Relaxed structures: Fm-3m Pt(100) on I4/mmm K2MgH4(001)

2 cells of Pt(100) on 1 of K2MgH4(001), with [010] along [010]; the film is strained by +1.3% and +1.3% in the plane and −2.1% along its normal. The learned potential PET-MAD placed the film on the substrate, for up to three pairs of terminations. DFT then relaxed up to 6 Å on each side of the interface, with the rest of the substrate held and the rest of the film rigid, and the same atoms of each slab alone.

The interface (12 H, 6 K, 3 Mg and 12 Pt atoms), relaxed in r2SCAN+rVV10:
33
Lattice="3.9862 0 0 0 3.9862 0 0 0 43.2" pbc="T T F"
K 1.99 1.988 6.815
H 3.979 3.982 6.779
H 1.991 0.004 8.768
Mg 3.985 0 8.753
H 0.003 1.993 8.772
K 1.987 1.989 10.689
H 3.983 3.985 10.756
K 0 0 13.508
H 1.993 1.993 13.459
H 1.993 0 15.457
H 0 1.993 15.457
Mg 1.993 1.993 15.457
K 0 0 17.406
H 1.993 1.993 17.456
H 3.963 3.974 20.171
K 1.97 1.982 20.259
Mg 3.961 3.974 22.135
H 3.961 1.981 22.227
H 1.968 3.973 22.226
K 1.968 1.976 24.224
H 3.95 3.984 24.941
Pt 3.94 0.012 26.581
Pt 1.945 2.007 27.032
Pt 1.946 0.013 28.77
Pt 3.938 2.005 28.77
Pt 3.939 0.013 30.699
Pt 1.945 2.006 30.665
Pt 1.946 0.013 32.58
Pt 3.939 2.006 32.58
Pt 3.94 0.012 34.499
Pt 1.947 2.005 34.499
Pt 1.947 0.013 36.371
Pt 3.94 2.006 36.371

The slab of I4/mmm K2MgH4(001) alone (12 H, 6 K and 3 Mg atoms), relaxed in r2SCAN+rVV10:
21
Lattice="3.9862 0 0 0 3.9862 0 0 0 30.72" pbc="T T F"
K 1.99 1.988 6.733
H 3.979 3.982 6.697
H 1.991 0.004 8.686
Mg 3.985 0 8.671
H 0.003 1.993 8.69
K 1.987 1.989 10.607
H 3.983 3.985 10.674
K 0 0 13.427
H 1.993 1.993 13.377
H 1.993 0 15.376
H 0 1.993 15.376
Mg 1.993 1.993 15.376
K 0 0 17.325
H 1.993 1.993 17.374
K 1.987 1.99 20.127
H 3.98 3.982 20.073
H 3.98 1.99 22.064
H 1.987 3.983 22.064
Mg 3.98 3.983 22.066
K 1.986 1.989 24.007
H 3.98 3.983 24.059

The strained slab of Fm-3m Pt(100) alone (12 Pt atoms), relaxed in r2SCAN+rVV10:
12
Lattice="3.9862 0 0 0 3.9862 0 0 0 23.04" pbc="T T F"
Pt 3.941 0.012 6.821
Pt 1.948 2.005 6.822
Pt 1.947 0.012 8.671
Pt 3.941 2.005 8.671
Pt 3.94 0.012 10.567
Pt 1.947 2.005 10.567
Pt 1.947 0.012 12.478
Pt 3.94 2.005 12.478
Pt 3.941 0.012 14.397
Pt 1.948 2.005 14.397
Pt 1.948 0.013 16.269
Pt 3.941 2.006 16.269
